Relaxed point defects in Sr3B2O6 (R-3c)

Each is one defect in a periodic cell, named by the atoms that it adds and removes. Nearby atoms may have rearranged, and its site needn't be the most stable one. Unless it was free, the lattice is the bulk crystal's, which may come from another functional.

B in place of one O atom (B17O47Sr24, charge -3), loosely relaxed in r2SCAN:
88
Lattice="0 10.4555 4.178 9.0547 -5.2278 4.178 9.0547 5.2278 -4.178" pbc="T T T"
B 8.549 5.179 -2.589
B 9.547 5.214 -1.315
Sr 7.633 7.729 -1.085
Sr 7.683 2.683 -1.03
O 14.285 1.288 -0.858
O 5.362 3.855 -0.807
O 7.653 10.577 -0.806
O 9.793 11.682 -0.752
O 5.288 1.453 -0.689
B 13.689 2.541 -0.657
B 4.635 2.674 -0.683
O 14.453 3.699 -0.654
Sr 12.198 5.189 -0.75
B 9.035 10.514 -0.697
O 3.249 2.73 -0.612
O 9.664 9.289 -0.588
O 12.327 2.606 -0.506
B 9.237 5.229 0.457
O 8.337 4.036 0.915
O 8.48 6.523 0.928
Sr 5.91 10.441 0.912
Sr 14.966 -0.23 1.005
Sr 6.135 -0.148 1.017
O 17.015 1.122 0.983
Sr 10.39 2.675 1.009
Sr 10.667 7.608 0.95
Sr 10.531 13.445 1.034
O 8.112 14.387 0.964
Sr 1.286 2.386 1.085
Sr 6.304 5.378 1.068
Sr 15.266 5.356 1.071
O 10.572 5.139 1.187
O 8.292 1.176 1.343
O 5.951 7.896 1.34
O 15.031 7.972 1.305
O 12.87 9.034 1.314
O 3.947 6.563 1.41
B 4.576 7.805 1.413
B 13.647 7.877 1.388
O 3.816 8.965 1.445
O 8.416 -1.217 1.454
B 9.045 0.026 1.471
O 13.042 6.639 1.494
O 10.427 0.102 1.564
O 5.175 3.824 2.65
O 7.696 10.37 2.628
O 9.712 11.673 2.634
O 5.319 1.417 2.748
O 14.295 1.491 2.673
O 3.179 2.511 2.739
B 4.559 2.578 2.691
B 13.551 2.658 2.74
B 9.074 10.438 2.656
O 12.159 2.564 2.843
O 14.176 3.891 2.758
O 9.847 9.278 2.762
Sr 7.785 7.808 3.023
Sr 16.802 7.95 3.047
Sr 3.083 10.688 3.01
Sr 11.962 10.662 2.962
Sr 7.514 -2.856 3.131
Sr 7.5 2.813 3.075
Sr 2.91 5.022 3.108
Sr 11.863 5.062 3.195
Sr 12.274 0.05 3.262
O 7.598 5.314 3.514
B 8.971 5.236 3.731
O 9.719 6.393 3.839
O 9.59 4.002 3.852
O 14.819 7.709 4.512
O 12.823 9.022 4.648
O 8.512 1.153 4.704
O 5.828 7.822 4.662
B 13.465 7.785 4.675
O 8.378 -1.239 4.847
B 9.134 -0.08 4.819
O 3.679 6.747 4.813
B 4.446 7.905 4.751
O 3.837 9.159 4.825
O 12.731 6.635 4.937
O 10.517 -0.156 4.96
Sr 5.852 5.304 5.165
Sr 10.672 2.424 5.327
Sr 10.624 8.071 5.28
O 7.896 5.199 6.527
B 9.223 5.269 6.871
O 9.986 4.115 7.027
O 9.848 6.505 7.069

B in place of one O atom (B17O47Sr24, charge +2, atomic moments summing to 0.6 μB), relaxed in r2SCAN:
88
Lattice="0 10.4555 4.178 9.0547 -5.2278 4.178 9.0547 5.2278 -4.178" pbc="T T T"
O 8.186 6.493 -2.939
O 8.457 4.119 -2.621
B 8.764 5.415 -2.327
Sr 7.332 8.075 -1.139
Sr 7.391 2.428 -1.043
Sr 12.475 5.222 -0.997
B 9.617 5.843 -0.883
O 14.296 1.36 -0.786
O 14.463 3.765 -0.718
O 9.61 9.177 -0.656
O 7.613 10.523 -0.727
O 5.172 1.369 -0.622
B 4.531 2.605 -0.582
B 13.687 2.605 -0.644
O 3.147 2.669 -0.611
O 5.289 3.772 -0.593
B 9 10.425 -0.627
O 9.762 11.575 -0.554
O 12.318 2.7 -0.487
O 10.222 4.814 0.074
O 8.527 6.206 0.193
B 8.896 4.885 0.566
Sr 15.131 -0.163 0.948
O 8.145 3.879 0.931
Sr 15.233 5.414 1.018
Sr 5.915 10.483 1.049
Sr 10.545 13.233 1.025
Sr 6.133 -0.156 1.098
Sr 10.41 2.421 1.073
Sr 1.326 2.698 1.082
Sr 6.06 5.384 1.107
Sr 10.648 7.748 1.067
O 8.413 -1.333 1.339
O 12.895 6.575 1.347
O 6.023 7.914 1.314
B 13.536 7.829 1.405
B 4.625 7.858 1.413
O 14.916 7.909 1.443
O 3.88 9.029 1.369
O 12.779 8.996 1.377
B 9.042 -0.096 1.489
O 10.432 -0.032 1.502
O 3.969 6.639 1.502
O 8.3 1.068 1.553
O 14.151 3.821 2.602
O 14.296 1.422 2.668
O 3.202 2.54 2.663
B 13.528 2.578 2.671
B 4.577 2.651 2.74
O 9.843 9.363 2.733
O 7.7 10.443 2.737
O 5.358 1.495 2.79
O 12.146 2.506 2.817
O 5.181 3.899 2.831
B 9.087 10.522 2.76
O 9.703 11.769 2.861
Sr 3.03 10.644 3.002
Sr 7.543 -2.811 3.144
Sr 16.789 7.827 3.053
Sr 12.024 10.659 3.07
Sr 12.272 -0.042 3.158
Sr 7.484 2.799 3.207
Sr 2.898 5.081 3.162
Sr 12.068 5.05 3.194
O 9.859 6.459 3.22
Sr 7.705 7.959 3.226
B 9.086 5.31 3.425
O 7.701 5.414 3.444
O 9.721 4.08 3.522
O 5.744 7.865 4.686
O 8.342 -1.092 4.797
B 13.616 7.842 4.821
B 4.374 7.927 4.84
O 12.968 9.069 4.786
O 10.495 -0.032 4.93
B 9.105 0.063 4.863
O 8.492 1.31 4.923
O 3.638 6.749 4.905
O 12.865 6.669 4.867
O 15.007 7.776 4.861
O 3.726 9.18 4.974
Sr 10.684 7.989 5.145
Sr 10.736 2.488 5.22
Sr 5.831 5.283 5.178
O 7.75 5.108 6.818
B 9.13 5.188 6.927
O 9.774 6.423 6.912
O 9.9 4.029 7.085

B in place of one O atom (B17O47Sr24, charge -2, atomic moments summing to 0.4 μB), loosely relaxed in r2SCAN:
88
Lattice="0 10.4555 4.178 9.0547 -5.2278 4.178 9.0547 5.2278 -4.178" pbc="T T T"
O 8.119 3.931 -3.142
B 8.56 5.181 -2.583
B 9.644 5.231 -1.387
Sr 7.526 7.848 -1.092
Sr 7.581 2.572 -1.034
O 14.268 1.303 -0.846
O 5.348 3.848 -0.795
O 7.658 10.548 -0.793
B 13.67 2.554 -0.667
B 4.611 2.673 -0.658
O 14.445 3.707 -0.664
Sr 12.298 5.203 -0.703
B 9.044 10.486 -0.691
O 9.795 11.658 -0.713
O 5.266 1.45 -0.65
O 3.227 2.729 -0.593
O 9.673 9.254 -0.622
O 12.3 2.632 -0.537
B 9.258 5.223 0.397
O 8.374 4.026 0.79
O 8.508 6.515 0.79
Sr 5.885 10.443 0.914
Sr 14.946 -0.224 1.008
Sr 10.392 2.643 1.036
Sr 10.677 7.633 0.989
Sr 10.56 13.426 1.024
Sr 6.115 -0.168 1.055
O 17.017 1.134 1.06
Sr 1.304 2.416 1.092
O 10.576 5.134 1.149
Sr 6.317 5.366 1.051
Sr 15.277 5.379 1.069
O 5.971 7.892 1.302
O 15.037 7.975 1.324
O 12.876 9.038 1.323
O 8.404 -1.227 1.443
O 8.273 1.168 1.353
O 3.967 6.558 1.401
B 4.592 7.8 1.401
B 13.652 7.883 1.401
B 9.03 0.016 1.474
O 13.044 6.645 1.5
O 3.833 8.96 1.45
O 10.413 0.097 1.571
O 5.176 3.817 2.644
O 7.696 10.403 2.62
O 14.284 1.487 2.663
B 4.556 2.577 2.709
B 13.543 2.655 2.731
O 14.18 3.886 2.747
O 9.843 9.31 2.732
B 9.076 10.471 2.657
O 9.712 11.711 2.672
O 5.319 1.416 2.786
O 3.173 2.5 2.765
O 12.154 2.573 2.841
Sr 7.776 7.828 3.016
Sr 3.082 10.679 3.016
Sr 11.973 10.66 2.974
Sr 7.51 -2.854 3.146
Sr 7.504 2.804 3.086
Sr 2.923 5.025 3.096
Sr 16.797 7.936 3.077
Sr 11.87 5.074 3.181
Sr 12.269 0.046 3.266
O 7.605 5.323 3.459
B 8.979 5.248 3.685
O 9.597 4.016 3.82
O 9.723 6.411 3.781
O 14.828 7.708 4.565
O 5.832 7.81 4.649
O 8.514 1.166 4.729
B 13.465 7.78 4.695
B 4.45 7.893 4.74
O 12.821 9.015 4.653
O 8.373 -1.233 4.849
B 9.13 -0.073 4.828
O 3.681 6.736 4.811
O 3.841 9.145 4.815
O 12.731 6.627 4.942
O 10.511 -0.153 4.964
Sr 5.863 5.299 5.157
Sr 10.683 2.432 5.319
Sr 10.621 8.06 5.289
O 7.879 5.188 6.566
B 9.211 5.259 6.891
O 9.974 4.103 7.046
O 9.835 6.495 7.088

B in place of one O atom (B17O47Sr24, charge -4, atomic moments summing to 0.3 μB), loosely relaxed in r2SCAN:
88
Lattice="0 10.4555 4.178 9.0547 -5.2278 4.178 9.0547 5.2278 -4.178" pbc="T T T"
B 8.544 5.182 -2.544
B 9.418 5.233 -1.201
Sr 7.709 7.687 -1.096
Sr 7.668 2.717 -1.012
O 5.347 3.875 -0.762
O 7.662 10.6 -0.8
O 14.237 1.345 -0.746
O 5.27 1.475 -0.724
B 13.642 2.607 -0.724
B 4.611 2.693 -0.722
O 12.266 2.695 -0.726
O 3.224 2.769 -0.744
O 14.414 3.759 -0.735
Sr 12.129 5.287 -0.742
B 9.04 10.526 -0.66
O 9.809 11.691 -0.727
O 9.661 9.304 -0.511
B 9.181 5.237 0.535
Sr 10.364 2.681 0.922
Sr 5.898 10.451 0.9
Sr 6.004 -0.16 1.036
Sr 14.995 -0.207 1.043
O 17.072 1.123 0.952
O 8.3 4.033 1.009
O 8.451 6.547 1.018
Sr 10.652 7.62 1.029
O 8.168 14.384 0.982
Sr 1.352 2.285 1.053
Sr 6.279 5.413 1.079
Sr 15.286 5.355 1.051
Sr 10.621 13.523 1.058
O 10.528 5.14 1.236
O 8.232 1.174 1.309
O 3.757 8.988 1.256
O 8.377 -1.213 1.412
B 8.993 0.032 1.446
O 3.902 6.591 1.394
B 4.523 7.84 1.388
B 13.648 7.812 1.449
O 15.034 7.902 1.377
O 12.878 8.967 1.42
O 13.037 6.576 1.498
O 5.895 7.935 1.461
O 10.376 0.122 1.568
O 7.713 10.391 2.575
O 14.35 1.481 2.746
O 12.211 2.552 2.662
B 13.604 2.649 2.696
O 5.189 3.868 2.722
O 14.229 3.879 2.727
B 9.085 10.47 2.657
O 9.726 11.705 2.666
O 5.328 1.464 2.808
O 3.185 2.566 2.825
B 4.567 2.621 2.763
O 9.858 9.31 2.786
Sr 11.983 10.666 2.949
Sr 3.078 10.693 2.954
Sr 7.492 -2.859 3.092
Sr 7.524 2.814 3.077
Sr 2.889 5.024 3.097
Sr 7.788 7.828 3.088
Sr 16.815 7.944 3.114
Sr 12.262 0.072 3.245
Sr 11.885 5.031 3.198
O 7.624 5.314 3.554
B 8.996 5.246 3.748
O 9.746 6.404 3.834
O 9.612 4.009 3.884
O 3.971 8.924 4.369
B 4.56 7.726 4.645
O 14.835 7.75 4.567
O 8.535 1.127 4.68
B 13.473 7.826 4.679
O 12.841 9.071 4.677
O 8.388 -1.263 4.814
B 9.151 -0.113 4.804
O 3.776 6.586 4.826
O 5.941 7.674 4.804
O 12.735 6.67 4.863
O 10.531 -0.182 4.97
Sr 5.868 5.185 5.17
Sr 10.637 8.088 5.283
Sr 10.638 2.41 5.364
O 7.854 5.168 6.57
B 9.195 5.264 6.865
O 9.965 4.117 7.02
O 9.809 6.507 7

B in place of one O atom (B17O47Sr24, charge +4, atomic moments summing to 0.7 μB), loosely relaxed in r2SCAN:
88
Lattice="0 10.4555 4.178 9.0547 -5.2278 4.178 9.0547 5.2278 -4.178" pbc="T T T"
B 8.593 5.209 -3.285
O 8.504 3.935 -2.968
O 8.154 6.381 -2.893
Sr 7.438 2.478 -1.019
Sr 7.368 7.967 -1.003
O 14.292 1.224 -0.771
Sr 12.428 5.104 -0.832
O 9.714 9.162 -0.766
O 12.253 2.52 -0.67
O 5.342 3.936 -0.742
B 9.1 10.397 -0.665
O 7.707 10.474 -0.665
B 13.636 2.454 -0.604
O 3.202 2.832 -0.604
B 4.583 2.782 -0.553
O 9.854 11.573 -0.616
O 5.228 1.564 -0.399
O 14.366 3.623 -0.429
O 8.522 6.315 0.426
B 9.137 5.108 0.667
O 8.389 3.939 0.826
O 10.53 5.036 0.802
Sr 10.421 2.461 0.974
Sr 10.629 7.661 0.986
Sr 5.876 10.354 0.991
Sr 6.202 -0.074 1.118
Sr 1.352 2.787 1.127
Sr 6.24 5.325 1.123
Sr 15.199 5.422 1.125
Sr 10.717 13.042 1.131
Sr 14.88 -0.197 1.181
O 12.798 9.067 1.309
O 8.495 -1.307 1.408
O 10.521 -0.002 1.449
O 4.042 6.497 1.439
O 6.047 7.838 1.362
B 9.128 -0.068 1.515
O 12.983 6.679 1.502
B 4.668 7.742 1.529
B 13.59 7.927 1.46
O 14.978 8.049 1.526
O 8.382 1.088 1.625
O 3.908 8.881 1.721
O 14.173 1.601 2.593
O 9.746 9.354 2.59
O 3.16 2.336 2.733
O 5.145 3.717 2.697
B 9.008 10.514 2.721
B 4.548 2.471 2.771
B 13.445 2.754 2.791
O 7.617 10.474 2.794
O 9.657 11.743 2.843
O 12.043 2.683 2.945
O 14.102 3.974 2.884
O 5.353 1.34 2.953
Sr 11.943 5.19 3.106
Sr 11.921 10.491 3.144
Sr 3.264 10.731 3.144
Sr 7.433 -2.641 3.159
Sr 7.425 2.731 3.19
Sr 3.008 4.975 3.177
Sr 16.737 7.654 3.195
Sr 7.695 8.022 3.205
O 9.968 -3.865 3.264
Sr 12.256 0.091 3.26
O 7.539 5.422 3.41
O 9.738 6.469 3.542
B 8.835 5.499 3.701
O 9.358 4.306 4.494
O 3.764 6.8 4.719
O 12.934 8.935 4.726
O 8.293 -1.061 4.796
O 10.452 -0.031 4.888
B 9.061 0.09 4.865
B 13.592 7.724 4.85
O 14.98 7.688 4.905
O 5.859 7.937 4.894
B 4.476 7.984 4.865
O 8.484 1.35 4.981
O 12.838 6.559 4.99
O 3.794 9.208 5.048
Sr 5.731 5.351 5.216
Sr 10.893 2.307 5.359
Sr 10.741 8.014 5.402
B 9.108 4.553 5.793
O 8.125 5.335 6.386
O 9.931 4.178 6.861
B 9.272 5.452 7.453
